Relaxed structures from a DFT study of the gas-phase abstraction Rh(acac)(cod) + OH → Rh(CH3C(O)CHC(CH2)O)(cod) + H2O; acac: acetylacetonate, cod: 1,5-cyclooctadiene

They can include metastable forms and fragments. Learned potentials proposed many of the starting structures.

The reactants' complex (13 C, 20 H, 3 O and 1 Rh atoms, doublet), relaxed in ωB97X-D3(BJ):
37
pbc="F F F"
Rh -0.37 0.669 -0.041
C 1.192 0.428 -4.07
H 1.122 -0.314 -4.877
H 2.25 0.675 -3.892
H 0.687 1.357 -4.379
C 0.577 -0.058 -2.777
O 0.647 0.781 -1.82
C 0.013 -1.34 -2.73
H 0.017 -1.912 -3.658
C -0.48 -1.997 -1.573
C -0.979 -3.421 -1.717
H -2.061 -3.432 -1.515
H -0.794 -3.84 -2.715
H -0.496 -4.052 -0.955
O -0.539 -1.522 -0.41
C -1.288 1.523 1.721
H -2.093 2.118 1.278
C -1.467 0.144 1.73
H -2.402 -0.239 1.31
C -0.643 -0.846 2.525
H -1.002 -0.874 3.57
H -0.837 -1.838 2.096
C 0.873 -0.571 2.484
H 1.175 0.089 3.311
H 1.408 -1.518 2.648
C 1.343 0.029 1.166
H 1.887 -0.643 0.496
C 1.441 1.39 0.906
H 2.073 1.688 0.062
C 1.051 2.511 1.851
H 0.955 3.429 1.249
H 1.869 2.7 2.57
C -0.275 2.257 2.587
H -0.708 3.22 2.897
H -0.106 1.689 3.514
O -2.067 0.984 -0.956
H -1.973 0.736 -1.884
